Relaxed structures from a DFT study of an O vacancy near the interface of Al2O3 on 4H-SiC(0001)

They can include metastable forms and reference structures, such as a clean host or a free molecule. Learned potentials proposed many of the starting structures, and made any amorphous part.

A reaction's end (Al50C75H6O80Si75), relaxed in r2SCAN under constraints:
286
Lattice="11.0974 0 0 -0.4268 11.0892 0 0.2194 0.2714 24.2736" pbc="T T T"
C 8.162 0.782 0.114
C 10.312 3.063 0.206
C 7.3 3.733 0.2
C 4.267 4.424 0.165
C 6.47 6.642 0.213
C 0.424 8.191 0.202
C 8.665 8.899 0.248
C 5.571 9.614 0.169
C 0.042 0.075 0.286
C 5.16 1.501 0.305
C 3.414 7.499 0.265
C 2.572 10.461 0.277
C 2.199 2.321 0.369
C 1.278 5.219 0.364
C 9.445 5.964 0.415
Si 6.47 0.25 0.796
Si 8.592 2.506 0.78
Si 5.594 3.255 0.83
Si 4.725 6.174 0.755
Si 6.877 8.386 0.78
Si 8.985 10.667 0.847
Si 0.444 1.824 0.875
Si 7.716 5.434 0.892
Si 1.69 6.999 0.858
Si 3.909 9.192 0.891
Si 0.858 9.882 0.878
Si 3.478 1.057 0.974
Si 2.624 4.039 0.993
Si 10.691 4.724 1.039
Si 9.899 7.683 0.98
C 6.457 0.28 2.716
C 8.588 2.505 2.715
C 5.591 3.252 2.739
C 4.724 6.21 2.696
C 6.895 8.423 2.703
C 9.01 10.651 2.747
C 3.461 1.042 2.818
C 0.479 1.787 2.77
C 2.607 4.009 2.838
C 7.721 5.455 2.778
C 1.739 6.951 2.766
C 9.87 7.691 2.833
C 3.879 9.188 2.767
C 0.902 9.909 2.77
C 10.707 4.724 2.87
Si 1.745 0.542 3.412
Si 9.857 1.286 3.387
Si 6.881 2.011 3.358
Si 3.903 2.773 3.426
Si 8.985 4.217 3.422
Si 6.007 4.979 3.378
Si 3.036 5.743 3.406
Si 8.148 7.188 3.398
Si 5.175 7.932 3.35
Si 2.176 8.675 3.404
Si 10.287 9.425 3.413
Si 7.304 10.146 3.371
Si 4.333 10.894 3.407
Si 0.899 3.495 3.452
Si 0.049 6.462 3.452
C 1.752 0.54 5.301
C 9.862 1.284 5.289
C 6.875 2.011 5.268
C 3.895 2.76 5.309
C 0.904 3.493 5.327
C 9 4.226 5.309
C 6.013 4.979 5.277
C 3.037 5.726 5.3
C 0.05 6.455 5.327
C 8.15 7.194 5.29
C 5.17 7.933 5.263
C 2.182 8.672 5.298
C 10.291 9.424 5.301
C 7.302 10.146 5.273
C 4.319 10.89 5.295
Si 6.453 0.287 5.915
Si 3.463 1.032 5.924
Si 0.473 1.767 5.934
Si 8.573 2.503 5.924
Si 5.607 3.252 5.913
Si 2.614 3.994 5.93
Si 10.712 4.724 5.938
Si 7.723 5.469 5.913
Si 4.744 6.214 5.915
Si 1.758 6.949 5.937
Si 9.859 7.694 5.922
Si 6.872 8.425 5.915
Si 3.894 9.164 5.921
Si 0.903 9.903 5.929
Si 9.003 10.649 5.919
C 6.442 0.28 7.802
C 3.464 1.031 7.809
C 0.478 1.764 7.819
C 8.57 2.501 7.813
C 5.612 3.254 7.799
C 2.615 3.987 7.815
C 10.717 4.722 7.82
C 7.738 5.472 7.792
C 4.747 6.21 7.804
C 1.759 6.939 7.82
C 9.864 7.695 7.8
C 6.87 8.422 7.805
C 3.89 9.164 7.819
C 0.908 9.895 7.815
C 9 10.648 7.806
Si 5.179 1.524 8.434
Si 2.191 2.262 8.447
Si 10.28 2.989 8.438
Si 7.314 3.763 8.442
Si 4.328 4.482 8.43
Si 1.332 5.212 8.448
Si 9.44 5.974 8.436
Si 6.461 6.688 8.442
Si 3.466 7.437 8.45
Si 0.474 8.166 8.445
Si 8.576 8.92 8.437
Si 10.717 11.121 8.435
Si 8.126 0.774 8.459
Si 5.599 9.651 8.475
Si 2.611 10.402 8.454
C 5.168 1.548 10.301
C 10.267 2.98 10.322
C 4.327 4.476 10.324
C 1.336 5.197 10.348
C 9.464 5.99 10.309
C 6.472 6.663 10.325
C 3.454 7.425 10.35
C 0.485 8.155 10.341
C 8.573 8.925 10.317
C 10.72 11.107 10.319
C 8.099 0.769 10.359
C 2.192 2.27 10.366
C 7.325 3.782 10.352
C 5.589 9.62 10.382
C 2.613 10.414 10.368
Si 0.466 1.752 10.906
Si 8.545 2.49 10.898
Si 5.626 3.258 10.898
Si 2.626 3.996 10.941
Si 10.706 4.722 10.934
Si 4.766 6.201 10.938
Si 0.902 9.876 10.948
Si 8.982 10.652 10.907
Si 3.494 1.066 10.958
Si 7.802 5.509 11.023
Si 1.751 6.908 10.96
Si 9.861 7.714 10.956
Si 6.878 8.374 10.977
Si 3.881 9.141 10.956
Si 6.349 0.273 11.144
H 0.487 1.702 12.383
H 4.736 6.174 12.429
O 10.654 4.694 12.522
O 9.059 10.748 12.547
O 8.428 2.488 12.565
O 5.637 3.233 12.578
O 2.783 4.03 12.625
O 1.821 6.867 12.629
O 9.762 7.891 12.614
O 6.937 8.116 12.56
O 3.74 9.216 12.62
O 0.868 9.687 12.597
O 3.66 1.168 12.654
O 8.081 5.618 12.667
H 6.467 10.455 13.151
Al 4.166 10.801 13.434
Al 4.053 2.983 13.552
Al 9.367 4.219 13.629
Al 8.169 7.39 13.561
H 6.644 9.89 13.623
Al 9.551 1.116 13.723
Al 1.968 8.489 13.68
Al 10.15 9.473 13.678
Al 6.929 2.526 13.799
Al 2.532 5.459 13.917
O 10.308 2.691 14.128
O 10.452 11.169 14.405
O 7.921 1.102 14.565
O 5.199 2.089 14.64
O 7.773 3.851 14.627
O 8.699 8.911 14.601
O 2.68 10.158 14.586
O 3.938 4.465 14.716
O 2.842 7.122 14.728
O 0.443 8.798 14.782
O 2.013 1.705 14.886
Al 1.06 11.088 14.881
Al 0.692 2.841 15.046
O 1.263 4.586 14.964
O 9.771 5.34 15.027
O 7.598 6.851 15.234
O 5.047 10.644 15.153
Al 7.957 5.197 15.755
Al 6.672 11.245 15.756
Al 0.137 5.534 15.982
Al 3.77 9.677 16.08
Al 4.745 1.389 16.198
Al 8.127 8.413 16.206
Al 4.444 4.432 16.406
Al 2.826 7.204 16.485
O 10.929 2.428 16.62
O 0.964 6.93 16.641
Al 0.345 8.651 16.609
O 0.552 10.714 16.623
O 6.234 4.429 16.768
O 4.517 8.066 16.799
O 6.396 1.416 16.894
O 2.286 8.926 16.857
O 7.332 10.046 16.857
O 3.419 11.183 17.037
O 4.053 2.801 17.098
O 9.675 8.484 17.155
O 8.914 5.119 17.314
O 3.256 5.577 17.259
Al 0.199 0.99 17.562
O 0.354 4.727 17.632
Al 6.831 2.981 17.696
O 7.272 7.475 17.701
Al 10.035 3.607 17.753
Al 1.878 10.482 17.873
O 8.515 2.679 18.097
Al 5.608 7.812 18.19
O 1.809 1.144 18.385
Al 1.887 5.191 18.408
Al 8.64 6.53 18.357
Al 3.28 2.128 18.535
O 9.614 11.248 18.523
O 0.56 9.102 18.616
Al 7.107 10.344 18.661
O 5.524 9.516 18.867
Al 9.879 9.115 18.986
O 10.634 2.622 19.214
O 2.392 3.576 19.183
Al 9.129 1.493 19.398
O 6.142 3.484 19.356
O 9.816 7.276 19.428
O 2.668 10.035 19.36
O 7.355 0.838 19.54
O 4.591 1.209 19.462
O 5.345 6.487 19.502
O 8.155 9.317 19.596
O 8.123 5.54 19.747
O 1.684 6.456 19.675
Al 4.289 10.493 19.667
Al 1.763 8.438 19.828
Al 6.463 5.143 19.93
Al 1.026 2.836 20.083
Al 5.903 2.067 20.448
O 3.372 8.153 20.588
Al 9.424 6.299 20.917
O 10.184 9.731 20.917
O 1.51 1.372 21.035
Al 4.411 6.911 21.053
O 9.607 1.188 21.195
O 0.68 4.179 21.165
Al 1.498 5.816 21.418
Al 8.505 9.197 21.395
O 4.504 10.344 21.43
Al 11.142 0.28 21.482
O 1.348 9.093 21.516
O 4.415 2.563 21.599
O 3.415 5.48 21.59
O 11.015 6.846 21.731
O 8.272 7.408 21.704
O 7.194 2.35 21.782
O 6.441 5.16 21.769
O 5.719 7.893 21.845
O 9.245 4.693 21.997
Al 3.012 9.342 22.032
O 7.263 10.373 21.959
Al 2.977 1.445 22.117
Al 8.251 0.955 22.375
Al 7.65 3.966 22.507
Al -0.009 8.516 22.536
Al 5.746 9.612 22.477
Al 3.927 4.07 22.607
Al 6.873 6.795 22.56
Al 10.841 4.192 22.715
O 2.742 10.963 23.026
O 0.376 0.349 23.135
O 3.503 8.039 23.109
O 9.366 9.15 23.103
O 2.592 2.82 23.167
O 1.223 5.25 23.206
H 5.354 1.763 23.484
H 9.717 6.282 23.602

A reaction's end (Al50C75H6O80Si75), relaxed in r2SCAN:
286
Lattice="11.0974 0 0 -0.4268 11.0892 0 0.2194 0.2714 24.2736" pbc="T T T"
C 8.167 0.783 0.113
C 10.318 3.065 0.207
C 7.306 3.734 0.198
C 4.273 4.425 0.163
C 6.474 6.644 0.211
C 0.429 8.192 0.199
C 8.668 8.9 0.248
C 5.575 9.615 0.168
C 0.047 0.076 0.284
C 5.166 1.504 0.303
C 3.42 7.501 0.268
C 2.578 10.463 0.274
C 2.204 2.322 0.366
C 1.284 5.221 0.362
C 9.451 5.966 0.412
Si 6.475 0.252 0.794
Si 8.597 2.508 0.778
Si 5.6 3.258 0.829
Si 4.731 6.177 0.754
Si 6.882 8.388 0.778
Si 8.99 10.669 0.845
Si 0.45 1.826 0.872
Si 7.722 5.437 0.888
Si 1.695 7.002 0.856
Si 3.914 9.195 0.892
Si 0.865 9.883 0.874
Si 3.484 1.059 0.971
Si 2.63 4.042 0.989
Si 10.697 4.727 1.036
Si 9.905 7.685 0.977
C 6.464 0.286 2.715
C 8.596 2.512 2.712
C 5.599 3.258 2.738
C 4.732 6.215 2.696
C 6.901 8.428 2.701
C 9.019 10.656 2.744
C 3.47 1.048 2.816
C 0.489 1.793 2.766
C 2.615 4.014 2.836
C 7.727 5.462 2.775
C 1.747 6.957 2.764
C 9.877 7.695 2.83
C 3.887 9.194 2.767
C 0.912 9.914 2.766
C 10.715 4.731 2.867
Si 5.182 7.938 3.35
Si 1.755 0.548 3.409
Si 9.867 1.293 3.38
Si 6.889 2.018 3.354
Si 3.911 2.778 3.425
Si 0.908 3.502 3.447
Si 8.993 4.227 3.417
Si 6.015 4.985 3.377
Si 3.044 5.749 3.405
Si 0.058 6.468 3.448
Si 8.156 7.195 3.396
Si 2.186 8.681 3.403
Si 10.298 9.43 3.406
Si 7.312 10.152 3.367
Si 4.341 10.9 3.405
C 1.765 0.548 5.299
C 9.874 1.295 5.279
C 6.885 2.022 5.265
C 3.905 2.768 5.309
C 0.914 3.503 5.322
C 9.009 4.242 5.3
C 6.022 4.987 5.279
C 3.047 5.735 5.299
C 0.06 6.466 5.323
C 8.159 7.206 5.29
C 5.179 7.942 5.263
C 2.195 8.681 5.298
C 10.306 9.43 5.292
C 7.312 10.155 5.269
C 4.33 10.899 5.294
Si 6.463 0.297 5.91
Si 3.475 1.04 5.925
Si 0.485 1.777 5.925
Si 8.586 2.52 5.908
Si 5.616 3.26 5.914
Si 2.624 4.004 5.927
Si 10.722 4.737 5.931
Si 7.731 5.481 5.913
Si 4.755 6.223 5.916
Si 1.768 6.959 5.936
Si 9.87 7.704 5.918
Si 6.88 8.437 5.913
Si 3.905 9.173 5.923
Si 0.916 9.911 5.926
Si 9.02 10.656 5.902
C 6.46 0.296 7.8
C 3.479 1.041 7.813
C 0.493 1.776 7.808
C 8.587 2.528 7.789
C 5.62 3.263 7.806
C 2.627 4 7.811
C 10.728 4.739 7.81
C 7.744 5.489 7.795
C 4.759 6.224 7.805
C 1.769 6.951 7.818
C 9.874 7.708 7.796
C 6.878 8.44 7.805
C 3.903 9.177 7.827
C 0.923 9.904 7.813
C 9.024 10.656 7.779
Si 8.169 0.797 8.408
Si 5.192 1.533 8.438
Si 2.205 2.274 8.442
Si 10.298 3.006 8.42
Si 7.325 3.779 8.44
Si 4.337 4.496 8.431
Si 1.341 5.223 8.443
Si 9.449 5.988 8.434
Si 6.469 6.711 8.45
Si 0.483 8.178 8.445
Si 8.587 8.935 8.429
Si 10.734 11.134 8.422
Si 3.475 7.447 8.451
Si 5.61 9.668 8.478
Si 2.622 10.412 8.464
C 8.168 0.806 10.269
C 5.186 1.555 10.33
C 10.293 3.002 10.299
C 4.337 4.492 10.326
C 1.341 5.203 10.341
C 9.467 6.005 10.307
C 6.474 6.709 10.338
C 3.459 7.435 10.345
C 0.489 8.164 10.342
C 8.579 8.947 10.308
C 10.739 11.124 10.305
C 2.212 2.28 10.354
C 7.335 3.804 10.353
C 5.595 9.672 10.41
C 2.614 10.425 10.382
Si 0.484 1.769 10.894
Si 8.582 2.523 10.877
Si 5.637 3.283 10.91
Si 2.633 4.005 10.938
Si 10.709 4.735 10.931
Si 4.771 6.221 10.942
Si 9.005 10.675 10.879
Si 6.466 0.351 11.013
Si 3.496 1.069 10.978
Si 7.797 5.545 11.023
Si 1.751 6.908 10.957
Si 9.859 7.728 10.954
Si 6.88 8.43 10.998
Si 3.855 9.145 10.994
Si 0.895 9.886 10.956
H 6.844 0.981 12.333
H 0.499 1.721 12.371
H 4.736 6.193 12.433
O 10.627 4.684 12.518
H 5.164 10.769 12.507
O 9.048 10.769 12.518
O 8.502 2.551 12.55
O 5.625 3.252 12.584
O 2.78 4.022 12.62
O 1.776 6.817 12.623
O 9.731 7.903 12.608
O 6.904 8.292 12.598
O 3.508 9.086 12.639
O 0.811 9.688 12.603
O 3.599 1.178 12.669
O 8.017 5.701 12.659
Al 4.049 2.953 13.549
Al 3.946 10.691 13.495
Al 9.379 4.139 13.632
Al 8.111 7.433 13.551
Al 9.55 1.084 13.724
Al 1.933 8.424 13.655
Al 10.137 9.452 13.673
Al 6.929 2.478 13.754
Al 2.515 5.419 13.921
O 10.324 2.643 14.149
O 10.426 11.133 14.418
O 7.901 1.037 14.524
O 5.191 2.031 14.622
O 7.764 3.814 14.604
O 8.67 8.93 14.602
O 2.623 10.136 14.643
O 3.923 4.422 14.719
O 2.815 7.075 14.729
O 0.42 8.751 14.779
O 1.998 1.662 14.928
Al 1.021 11.058 14.907
O 1.254 4.55 14.975
O 9.767 5.278 15.026
Al 0.693 2.809 15.079
O 5.052 10.534 15.15
O 7.605 6.841 15.229
Al 7.966 5.175 15.725
Al 6.647 11.203 15.739
Al 0.124 5.501 15.986
Al 3.784 9.633 16.119
Al 4.732 1.37 16.196
Al 8.121 8.404 16.206
Al 4.434 4.405 16.407
Al 2.81 7.168 16.486
O 10.918 2.4 16.641
O 0.949 6.899 16.647
Al 0.335 8.618 16.608
O 0.53 10.672 16.637
O 6.221 4.401 16.758
O 4.505 8.018 16.813
O 6.388 1.389 16.878
O 2.281 8.89 16.87
O 7.331 10.032 16.862
O 3.422 11.155 17.044
O 4.043 2.775 17.099
O 9.668 8.461 17.155
O 8.901 5.098 17.306
O 3.243 5.543 17.26
Al 0.188 0.958 17.572
O 0.34 4.702 17.639
Al 6.822 2.957 17.683
O 7.267 7.458 17.701
Al 10.019 3.586 17.761
Al 1.87 10.452 17.876
O 8.503 2.654 18.096
Al 5.606 7.785 18.195
Al 8.634 6.509 18.349
O 1.802 1.113 18.382
Al 1.875 5.168 18.409
Al 3.268 2.103 18.536
O 9.604 11.229 18.535
O 0.554 9.08 18.625
Al 7.103 10.326 18.659
O 5.518 9.496 18.861
Al 9.873 9.093 18.987
O 10.616 2.612 19.23
O 2.38 3.552 19.183
O 6.139 3.465 19.35
Al 9.118 1.476 19.403
O 9.811 7.255 19.423
O 2.668 10.012 19.361
O 7.343 0.82 19.544
O 4.582 1.194 19.464
O 5.344 6.466 19.503
O 8.15 9.3 19.6
O 8.122 5.521 19.746
O 1.683 6.438 19.673
Al 4.288 10.479 19.662
Al 1.761 8.419 19.83
Al 6.462 5.121 19.927
Al 1.013 2.827 20.089
Al 5.903 2.05 20.443
O 3.366 8.132 20.595
Al 9.424 6.287 20.913
O 10.183 9.713 20.922
O 1.508 1.363 21.034
Al 4.415 6.896 21.051
O 9.603 1.168 21.198
O 0.68 4.172 21.169
Al 1.501 5.807 21.416
Al 8.501 9.186 21.397
O 4.505 10.329 21.424
Al 11.142 0.265 21.481
O 1.349 9.088 21.516
O 4.418 2.554 21.597
O 3.417 5.469 21.59
O 11.016 6.839 21.726
O 8.275 7.396 21.705
O 7.196 2.34 21.78
O 6.44 5.147 21.768
O 5.721 7.881 21.841
O 9.247 4.685 21.997
Al 3.013 9.335 22.029
O 7.26 10.362 21.962
Al 2.977 1.44 22.113
Al 8.249 0.944 22.376
Al 7.652 3.957 22.504
Al -0.011 8.511 22.53
Al 5.743 9.6 22.476
Al 3.935 4.063 22.605
Al 6.875 6.785 22.557
Al 10.843 4.192 22.716
O 2.749 10.96 23.023
O 0.382 0.348 23.133
O 3.514 8.043 23.113
O 9.365 9.145 23.104
O 2.598 2.817 23.165
O 1.226 5.251 23.206
H 5.36 1.766 23.483
H 9.722 6.285 23.598

A reaction's end (Al50C75H6O80Si75), relaxed in HSE06:
286
Lattice="11.0974 0 0 -0.4268 11.0892 0 0.2194 0.2714 24.2736" pbc="T T T"
C 8.165 0.787 0.126
C 10.314 3.073 0.224
C 7.302 3.736 0.217
C 4.27 4.428 0.183
C 6.474 6.646 0.229
C 0.426 8.199 0.209
C 5.574 9.618 0.185
C 0.045 0.081 0.29
C 5.162 1.507 0.322
C 3.417 7.506 0.279
C 8.668 8.903 0.252
C 2.576 10.47 0.277
C 2.204 2.327 0.373
C 1.279 5.226 0.37
C 9.449 5.969 0.43
Si 6.473 0.255 0.811
Si 8.595 2.511 0.797
Si 4.727 6.181 0.772
Si 6.883 8.391 0.796
Si 0.448 1.83 0.885
Si 5.596 3.26 0.85
Si 7.72 5.439 0.908
Si 1.692 7.005 0.871
Si 3.909 9.2 0.907
Si 0.862 9.89 0.889
Si 8.989 10.671 0.86
Si 3.479 1.062 0.99
Si 2.624 4.045 1.006
Si 9.902 7.691 0.991
Si 10.695 4.73 1.058
C 6.459 0.286 2.728
C 8.59 2.511 2.727
C 4.726 6.215 2.708
C 6.896 8.428 2.714
C 3.462 1.048 2.832
C 0.481 1.793 2.779
C 5.593 3.259 2.754
C 7.722 5.46 2.792
C 1.74 6.957 2.776
C 9.871 7.697 2.844
C 3.88 9.195 2.78
C 0.904 9.915 2.779
C 9.012 10.658 2.756
C 2.607 4.015 2.85
C 10.708 4.731 2.887
Si 1.746 0.548 3.421
Si 9.859 1.293 3.396
Si 6.883 2.017 3.368
Si 3.903 2.779 3.438
Si 8.986 4.223 3.435
Si 6.008 4.986 3.39
Si 3.037 5.75 3.417
Si 8.15 7.194 3.408
Si 5.176 7.938 3.359
Si 2.176 8.681 3.412
Si 10.289 9.432 3.42
Si 7.306 10.152 3.379
Si 4.334 10.901 3.417
Si 0.9 3.5 3.463
Si 0.05 6.468 3.462
C 1.752 0.546 5.308
C 9.862 1.292 5.295
C 6.875 2.019 5.275
C 3.895 2.768 5.319
C 0.904 3.499 5.336
C 8.998 4.233 5.319
C 6.013 4.986 5.287
C 3.037 5.732 5.308
C 0.049 6.462 5.335
C 8.15 7.2 5.297
C 5.169 7.939 5.268
C 2.18 8.677 5.303
C 10.29 9.431 5.306
C 7.302 10.153 5.278
C 4.319 10.897 5.301
Si 6.453 0.295 5.917
Si 3.464 1.038 5.929
Si 0.473 1.773 5.939
Si 8.571 2.51 5.931
Si 5.607 3.259 5.921
Si 2.614 4.002 5.938
Si 10.712 4.731 5.944
Si 7.722 5.476 5.922
Si 4.745 6.22 5.922
Si 1.756 6.955 5.942
Si 9.859 7.701 5.926
Si 6.871 8.432 5.916
Si 3.891 9.169 5.921
Si 0.902 9.909 5.931
Si 9.002 10.657 5.922
C 6.441 0.288 7.8
C 3.464 1.038 7.811
C 0.478 1.771 7.822
C 8.566 2.509 7.82
C 5.611 3.26 7.808
C 2.615 3.995 7.822
C 10.714 4.729 7.825
C 7.733 5.482 7.802
C 4.747 6.217 7.809
C 1.755 6.943 7.823
C 9.862 7.702 7.801
C 6.869 8.431 7.8
C 3.884 9.169 7.813
C 0.905 9.9 7.814
C 8.998 10.658 7.806
Si 5.18 1.528 8.437
Si 2.191 2.268 8.449
Si 10.277 2.995 8.437
Si 4.328 4.487 8.436
Si 9.437 5.983 8.44
Si 6.458 6.705 8.448
Si 3.461 7.442 8.444
Si 0.471 8.172 8.446
Si 8.574 8.929 8.431
Si 2.607 10.408 8.449
Si 10.716 11.127 8.433
Si 8.123 0.781 8.462
Si 7.312 3.773 8.453
Si 1.328 5.217 8.455
Si 5.593 9.659 8.46
C 5.173 1.546 10.306
C 10.264 2.983 10.316
C 4.329 4.48 10.33
C 9.457 6 10.312
C 6.465 6.696 10.333
C 3.446 7.426 10.335
C 0.481 8.159 10.339
C 8.571 8.937 10.306
C 10.72 11.113 10.313
C 8.093 0.776 10.363
C 2.193 2.273 10.364
C 7.323 3.799 10.365
C 1.328 5.196 10.357
C 5.574 9.632 10.351
C 2.606 10.42 10.356
Si 0.465 1.757 10.896
Si 8.544 2.499 10.899
Si 5.627 3.257 10.906
Si 2.627 3.998 10.942
Si 10.689 4.723 10.932
Si 4.76 6.213 10.928
Si 3.87 9.144 10.931
Si 0.899 9.879 10.944
Si 8.984 10.66 10.899
Si 3.495 1.064 10.952
Si 7.787 5.542 11.029
Si 1.747 6.911 10.956
Si 9.854 7.725 10.952
Si 6.872 8.419 10.97
Si 6.349 0.258 11.135
H 0.484 1.708 12.372
H 4.726 6.189 12.418
O 10.603 4.674 12.517
O 9.075 10.744 12.535
O 3.667 1.155 12.642
O 8.442 2.497 12.569
O 5.64 3.201 12.586
O 2.794 4.017 12.626
O 1.827 6.864 12.62
O 9.75 7.91 12.608
O 6.94 8.305 12.569
O 3.718 9.203 12.587
O 0.87 9.684 12.591
O 8.01 5.718 12.66
Al 4.2 10.777 13.407
Al 4.053 2.939 13.549
Al 8.134 7.447 13.541
Al 9.559 1.066 13.726
Al 9.393 4.126 13.654
Al 1.981 8.472 13.663
Al 10.155 9.463 13.672
Al 6.935 2.488 13.793
Al 2.542 5.419 13.928
H 5.397 7.863 14
O 10.327 2.628 14.142
O 10.463 11.14 14.407
O 7.912 1.045 14.532
O 5.19 2.022 14.635
O 7.781 3.827 14.616
O 8.69 8.942 14.602
O 2.71 10.127 14.568
O 3.943 4.416 14.725
O 2.815 7.073 14.735
H 5.259 7.548 14.658
O 0.461 8.798 14.774
O 2.022 1.655 14.886
Al 1.075 11.033 14.868
O 1.278 4.536 14.967
Al 0.709 2.789 15.062
O 9.808 5.237 15.053
O 5.134 10.509 15.072
O 7.69 6.844 15.239
Al 8.028 5.183 15.733
Al 6.67 11.206 15.745
Al 0.169 5.487 15.993
Al 3.812 9.628 16.032
Al 4.743 1.398 16.219
Al 8.158 8.413 16.21
Al 4.442 4.403 16.418
Al 2.818 7.175 16.491
O 10.958 2.397 16.642
O 0.959 6.907 16.64
Al 0.365 8.637 16.602
O 0.576 10.683 16.621
O 6.221 4.386 16.776
O 4.508 8.024 16.838
O 2.299 8.902 16.825
O 6.404 1.396 16.876
O 7.35 10.039 16.87
O 3.477 11.132 16.992
O 4.043 2.779 17.126
O 9.699 8.486 17.156
O 8.917 5.097 17.328
O 3.248 5.545 17.267
Al 0.238 0.953 17.569
O 0.367 4.702 17.644
Al 6.847 2.959 17.698
O 7.284 7.468 17.704
Al 10.05 3.579 17.762
Al 1.928 10.45 17.841
O 8.533 2.65 18.092
Al 5.623 7.795 18.206
O 1.853 1.098 18.377
Al 1.892 5.169 18.428
Al 8.637 6.508 18.364
O 9.655 11.237 18.541
Al 3.283 2.115 18.574
O 0.582 9.076 18.624
Al 7.125 10.328 18.666
O 5.551 9.494 18.888
Al 9.9 9.092 18.982
O 10.639 2.62 19.239
O 2.384 3.554 19.212
O 2.71 9.989 19.328
Al 9.148 1.47 19.4
O 6.161 3.469 19.366
O 9.815 7.26 19.427
O 7.373 0.825 19.538
O 4.604 1.19 19.477
O 5.356 6.472 19.518
O 8.188 9.321 19.607
O 1.698 6.437 19.689
Al 4.311 10.47 19.678
O 8.127 5.532 19.761
Al 1.78 8.431 19.839
Al 6.472 5.128 19.946
Al 1.015 2.842 20.125
Al 5.914 2.059 20.458
O 3.372 8.132 20.621
Al 9.425 6.303 20.926
O 10.201 9.708 20.958
O 1.515 1.371 21.054
Al 4.422 6.895 21.067
O 9.612 1.165 21.204
O 0.677 4.184 21.198
Al 1.503 5.816 21.434
Al 8.511 9.196 21.408
O 4.504 10.327 21.442
Al 11.148 0.269 21.5
O 1.364 9.102 21.522
O 4.416 2.554 21.612
O 3.421 5.472 21.611
O 11.02 6.85 21.735
O 8.273 7.409 21.711
O 7.201 2.343 21.791
O 6.446 5.152 21.782
O 5.722 7.879 21.862
O 9.243 4.703 22.015
O 7.259 10.365 21.968
Al 2.983 1.442 22.139
Al 3.021 9.33 22.053
Al 8.254 0.946 22.385
Al 7.654 3.962 22.523
Al -0.012 8.533 22.532
Al 5.746 9.598 22.495
Al 3.937 4.065 22.626
Al 6.882 6.789 22.574
Al 10.834 4.222 22.742
O 3.523 8.052 23.142
O 9.353 9.145 23.127
O 2.755 10.962 23.05
O 0.378 0.337 23.151
O 2.607 2.814 23.192
O 1.222 5.265 23.23
H 5.357 1.774 23.502
H 9.719 6.288 23.616
